Relaxed structures: Pm-3m TbMg(100) on Fm-3m Ag(100)

5 cells of TbMg(100) on 9 of Ag(100), with [02-1] along [011]; the film is strained by +2.2% and +2.2% in the plane and −2.5% along its normal. The learned potential PET-MAD placed the film on the substrate, for up to three pairs of terminations. DFT then relaxed up to 6 Å on each side of the interface, with the rest of the substrate held and the rest of the film rigid, and the same atoms of each slab alone.

The interface (54 Ag, 20 Mg and 20 Tb atoms), relaxed in r2SCAN+rVV10:
94
Lattice="8.6606 0 0 0 8.6606 0 0 0 40.32" pbc="T T F"
Ag 1.441 1.445 7.371
Ag 4.328 1.445 7.371
Ag 7.215 1.445 7.371
Ag 1.441 4.332 7.371
Ag 4.328 4.332 7.371
Ag 7.215 4.332 7.371
Ag 1.441 7.219 7.371
Ag 4.328 7.219 7.371
Ag 7.215 7.219 7.371
Ag 2.885 0 9.379
Ag 5.772 0 9.379
Ag 8.659 0 9.379
Ag 2.885 2.887 9.379
Ag 5.772 2.887 9.379
Ag 8.659 2.887 9.379
Ag 2.885 5.774 9.379
Ag 5.772 5.774 9.379
Ag 8.659 5.774 9.379
Ag 1.444 1.445 11.425
Ag 4.331 1.445 11.425
Ag 7.218 1.445 11.425
Ag 1.444 4.332 11.425
Ag 4.331 4.332 11.425
Ag 7.218 4.332 11.425
Ag 1.444 7.219 11.425
Ag 4.331 7.219 11.425
Ag 7.218 7.219 11.425
Ag 2.884 0.01 13.473
Ag 5.776 0.014 13.51
Ag 0.001 2.894 13.48
Ag 2.869 2.887 13.495
Ag 5.776 2.88 13.481
Ag 2.895 5.768 13.485
Ag 5.772 5.766 13.47
Ag 8.657 5.781 13.467
Ag 0.004 8.655 13.48
Ag 4.258 1.472 15.547
Ag 7.266 1.489 15.503
Ag 4.391 4.301 15.533
Ag 1.393 4.358 15.478
Ag 1.471 7.248 15.54
Ag 4.318 7.215 15.496
Ag 7.239 7.155 15.508
Ag 1.421 1.389 15.584
Ag 7.189 4.351 15.579
Ag 5.788 0.019 17.273
Ag 2.94 5.771 17.416
Ag 2.764 2.957 17.463
Ag 8.645 2.938 17.601
Ag 0.041 5.802 17.609
Ag 8.656 8.549 17.623
Ag 5.848 2.813 17.71
Ag 5.681 5.775 17.79
Ag 3.09 0.292 18.335
Tb 0.62 1.362 20.023
Tb 4.017 3.057 20.019
Tb 7.397 4.656 19.996
Tb 2.099 6.574 19.973
Tb 5.717 8.14 19.983
Mg 3.17 0.412 21.79
Mg 4.787 5.658 21.84
Mg 6.567 2.084 21.859
Mg 1.4 3.937 21.885
Mg 8.268 7.37 21.871
Tb 0.541 1.296 23.596
Tb 3.984 3.015 23.601
Tb 7.412 4.745 23.593
Tb 2.229 6.524 23.613
Tb 5.692 8.206 23.629
Mg 3.106 0.427 25.429
Mg 6.57 2.159 25.429
Mg 1.374 3.891 25.429
Mg 4.838 5.623 25.429
Mg 8.302 7.356 25.429
Tb 0.508 1.293 27.276
Tb 3.972 3.025 27.276
Tb 7.436 4.757 27.276
Tb 2.24 6.489 27.276
Tb 5.704 8.222 27.276
Mg 3.108 0.427 29.103
Mg 6.572 2.159 29.103
Mg 1.376 3.891 29.103
Mg 4.84 5.623 29.103
Mg 8.305 7.355 29.103
Tb 0.508 1.29 30.974
Tb 3.972 3.022 30.974
Tb 7.437 4.755 30.974
Tb 2.24 6.487 30.974
Tb 5.705 8.219 30.974
Mg 3.109 0.423 32.861
Mg 6.574 2.155 32.861
Mg 1.377 3.887 32.861
Mg 4.841 5.62 32.861
Mg 8.306 7.352 32.861

The strained slab of Pm-3m TbMg(100) alone (20 Mg and 20 Tb atoms), relaxed in r2SCAN+rVV10:
40
Lattice="8.6606 0 0 0 8.6606 0 0 0 25.92" pbc="T T F"
Tb 0.496 1.295 6.595
Tb 3.961 3.028 6.596
Tb 7.424 4.76 6.596
Tb 2.228 6.492 6.595
Tb 5.693 8.224 6.595
Mg 3.095 0.429 8.342
Mg 6.559 2.161 8.342
Mg 1.362 3.894 8.341
Mg 4.826 5.626 8.342
Mg 8.291 7.358 8.342
Tb 0.497 1.295 10.149
Tb 3.96 3.027 10.148
Tb 7.425 4.759 10.148
Tb 2.228 6.492 10.149
Tb 5.693 8.224 10.149
Mg 3.094 0.429 11.987
Mg 6.558 2.161 11.987
Mg 1.362 3.893 11.987
Mg 4.826 5.625 11.987
Mg 8.29 7.358 11.987
Tb 0.496 1.295 13.834
Tb 3.96 3.027 13.834
Tb 7.424 4.76 13.834
Tb 2.228 6.492 13.834
Tb 5.692 8.224 13.834
Mg 3.096 0.429 15.661
Mg 6.56 2.161 15.661
Mg 1.364 3.893 15.661
Mg 4.828 5.625 15.661
Mg 8.293 7.357 15.661
Tb 0.496 1.292 17.532
Tb 3.96 3.025 17.532
Tb 7.425 4.757 17.532
Tb 2.228 6.489 17.532
Tb 5.693 8.221 17.532
Mg 3.097 0.425 19.419
Mg 6.562 2.157 19.419
Mg 1.365 3.889 19.419
Mg 4.829 5.622 19.419
Mg 8.294 7.354 19.419

The interface (54 Ag, 20 Mg and 20 Tb atoms), relaxed in r2SCAN+rVV10:
94
Lattice="8.6606 0 0 0 8.6606 0 0 0 38.4" pbc="T T F"
Ag 1.441 1.445 6.854
Ag 4.328 1.445 6.854
Ag 7.215 1.445 6.854
Ag 1.441 4.332 6.854
Ag 4.328 4.332 6.854
Ag 7.215 4.332 6.854
Ag 1.441 7.219 6.854
Ag 4.328 7.219 6.854
Ag 7.215 7.219 6.854
Ag 2.885 0 8.862
Ag 5.772 0 8.862
Ag 8.659 0 8.862
Ag 2.885 2.887 8.862
Ag 5.772 2.887 8.862
Ag 8.659 2.887 8.862
Ag 2.885 5.774 8.862
Ag 5.772 5.774 8.862
Ag 8.659 5.774 8.862
Ag 1.444 1.445 10.908
Ag 4.331 1.445 10.908
Ag 7.218 1.445 10.908
Ag 1.444 4.332 10.908
Ag 4.331 4.332 10.908
Ag 7.218 4.332 10.908
Ag 1.444 7.219 10.908
Ag 4.331 7.219 10.908
Ag 7.218 7.219 10.908
Ag 2.867 0.02 12.947
Ag 0.019 2.931 12.937
Ag 2.908 2.909 12.946
Ag 5.797 2.868 12.948
Ag 2.845 5.792 12.936
Ag 5.816 5.759 12.937
Ag 5.756 8.641 12.949
Ag 8.646 8.621 12.936
Ag -0.001 5.777 13.033
Ag 7.239 1.381 14.869
Ag 1.435 1.506 14.868
Ag 4.391 4.345 14.867
Ag 4.268 7.202 14.868
Ag 4.333 1.441 15.078
Ag 7.322 4.221 15.123
Ag 1.555 4.441 15.123
Ag 7.103 7.113 15.132
Ag 1.331 7.334 15.129
Ag 8.054 0.189 17.195
Ag 2.502 0.47 17.176
Ag 6.152 2.424 17.16
Ag 0.589 2.709 17.172
Ag 3.35 3.268 17.167
Ag 5.587 5.181 17.18
Ag 8.658 5.766 17.171
Ag 3.059 6.364 17.174
Ag 5.298 8.273 17.174
Mg 4.337 1.449 18.902
Mg 7.664 3.75 18.934
Mg 2.014 4.777 18.932
Mg 6.647 6.763 18.929
Mg 0.99 7.778 18.924
Tb 7.012 0.773 20.429
Tb 1.647 2.094 20.411
Tb 4.99 4.127 20.424
Tb 3.669 7.423 20.415
Tb 8.659 5.772 21.014
Mg 4.328 1.442 22.286
Mg 7.737 3.153 22.38
Mg 2.616 4.845 22.38
Mg 6.04 6.695 22.382
Mg 0.926 8.389 22.383
Tb 6.928 0.575 24.194
Tb 1.731 2.307 24.194
Tb 5.196 4.039 24.194
Tb -0.001 5.771 24.194
Tb 3.463 7.503 24.194
Mg 4.33 1.441 26.042
Mg 7.794 3.173 26.042
Mg 2.597 4.905 26.042
Mg 6.062 6.637 26.042
Mg 0.865 8.369 26.042
Tb 6.926 0.575 27.898
Tb 1.73 2.307 27.898
Tb 5.194 4.039 27.898
Tb 8.658 5.771 27.898
Tb 3.462 7.504 27.898
Mg 4.332 1.442 29.749
Mg 7.796 3.174 29.749
Mg 2.6 4.906 29.749
Mg 6.064 6.638 29.749
Mg 0.868 8.371 29.749
Tb 6.929 0.572 31.525
Tb 1.732 2.304 31.525
Tb 5.197 4.037 31.525
Tb 0 5.769 31.525
Tb 3.464 7.501 31.525

The strained slab of Pm-3m TbMg(100) alone (20 Mg and 20 Tb atoms), relaxed in r2SCAN+rVV10:
40
Lattice="8.6606 0 0 0 8.6606 0 0 0 25.92" pbc="T T F"
Mg 4.332 1.439 6.494
Mg 7.796 3.171 6.494
Mg 2.6 4.903 6.494
Mg 6.064 6.635 6.494
Mg 0.868 8.367 6.494
Tb 6.93 0.573 8.438
Tb 1.734 2.305 8.438
Tb 5.198 4.037 8.438
Tb 0.002 5.769 8.438
Tb 3.466 7.502 8.438
Mg 4.332 1.44 10.278
Mg 7.796 3.172 10.278
Mg 2.599 4.904 10.278
Mg 6.064 6.636 10.278
Mg 0.867 8.368 10.278
Tb 6.929 0.574 12.088
Tb 1.733 2.306 12.088
Tb 5.197 4.038 12.088
Tb 0.001 5.77 12.088
Tb 3.465 7.502 12.088
Mg 4.331 1.44 13.935
Mg 7.795 3.172 13.935
Mg 2.599 4.904 13.935
Mg 6.063 6.636 13.935
Mg 0.867 8.368 13.935
Tb 6.928 0.574 15.791
Tb 1.731 2.306 15.791
Tb 5.196 4.038 15.791
Tb -0.001 5.771 15.791
Tb 3.463 7.503 15.791
Mg 4.333 1.441 17.642
Mg 7.798 3.174 17.642
Mg 2.601 4.906 17.642
Mg 6.066 6.638 17.642
Mg 0.869 8.37 17.642
Tb 6.93 0.572 19.418
Tb 1.734 2.304 19.418
Tb 5.198 4.036 19.418
Tb 0.002 5.768 19.418
Tb 3.466 7.5 19.418
